Relaxed surfaces of Cu5S3 (P63/mmc)

Miller indices refer to the conventional cell with roughly a = 3.8 Å, c = 21.3 Å. A slab's termination, or an adsorbate's site, needn't be the most stable one. Unless it was free, the lattice is the bulk crystal's, which may come from another functional.

A (0001) slab with H added as an adsorbate (30 Cu, 1 H and 18 S atoms), relaxed in r2SCAN with the first 39 atoms held:
49
Lattice="0 6.5721 0 -5.6916 3.2861 0 0 0 33.0414" pbc="T T F"
S -3.794 2.191 5.829
S 0 2.191 5.829
S -1.897 5.477 5.829
Cu 0 0 6.136
Cu -1.897 3.286 6.136
Cu -3.794 6.572 6.136
Cu -3.794 2.191 7.965
Cu 0 2.191 7.965
Cu -1.897 5.477 7.965
Cu 0 0 9.705
Cu -1.897 3.286 9.705
Cu -3.794 6.572 9.705
S -3.794 2.191 10.119
S 0 2.191 10.119
S -1.897 5.477 10.119
Cu -3.794 2.191 12.476
Cu 0 2.191 12.476
Cu -1.897 5.477 12.476
S 0 0 13.284
S -1.897 3.286 13.284
S -3.794 6.572 13.284
Cu -1.897 1.095 14.092
Cu -3.794 4.381 14.092
Cu 0 4.381 14.092
S -1.897 1.095 16.449
S -3.794 4.381 16.449
S 0 4.381 16.449
Cu 0 0 16.863
Cu -1.897 3.286 16.863
Cu -3.794 6.572 16.863
Cu -1.897 1.095 18.599
Cu -3.794 4.381 18.599
Cu 0 4.381 18.599
Cu 0 0 20.335
Cu -1.897 3.286 20.335
Cu -3.794 6.572 20.335
S -1.897 1.095 20.748
S -3.794 4.381 20.748
S 0 4.381 20.748
Cu -0.808 3.484 22.573
Cu -3.421 5.53 22.573
Cu -1.965 1.135 22.99
Cu -5.273 5.244 24.367
Cu -1.486 5.23 24.367
S -1.51 3.005 24.555
S -3.357 6.377 24.555
Cu -3.467 2.002 24.727
S -5.333 3.079 24.946
H -5.568 3.215 26.267

A (0001) slab (30 Cu and 18 S atoms), relaxed in r2SCAN with the first 39 atoms held:
48
Lattice="0 6.5721 0 -5.6916 3.2861 0 0 0 33.0414" pbc="T T F"
S -3.794 2.191 5.829
S 0 2.191 5.829
S -1.897 5.477 5.829
Cu 0 0 6.136
Cu -1.897 3.286 6.136
Cu -3.794 6.572 6.136
Cu -3.794 2.191 7.965
Cu 0 2.191 7.965
Cu -1.897 5.477 7.965
Cu 0 0 9.705
Cu -1.897 3.286 9.705
Cu -3.794 6.572 9.705
S -3.794 2.191 10.119
S 0 2.191 10.119
S -1.897 5.477 10.119
Cu -3.794 2.191 12.476
Cu 0 2.191 12.476
Cu -1.897 5.477 12.476
S 0 0 13.284
S -1.897 3.286 13.284
S -3.794 6.572 13.284
Cu -1.897 1.095 14.092
Cu -3.794 4.381 14.092
Cu 0 4.381 14.092
S -1.897 1.095 16.449
S -3.794 4.381 16.449
S 0 4.381 16.449
Cu 0 0 16.863
Cu -1.897 3.286 16.863
Cu -3.794 6.572 16.863
Cu -1.897 1.095 18.599
Cu -3.794 4.381 18.599
Cu 0 4.381 18.599
Cu 0 0 20.335
Cu -1.897 3.286 20.335
Cu -3.794 6.572 20.335
S -1.897 1.095 20.748
S -3.794 4.381 20.748
S 0 4.381 20.748
Cu -0.894 0.516 22.637
Cu -0.997 3.804 22.641
Cu -3.793 5.534 22.641
Cu -3.792 2.189 24.313
Cu -0.001 2.19 24.444
Cu -1.897 5.478 24.444
S -5.674 3.276 24.544
S -1.914 3.277 24.545
S -3.795 6.591 24.545
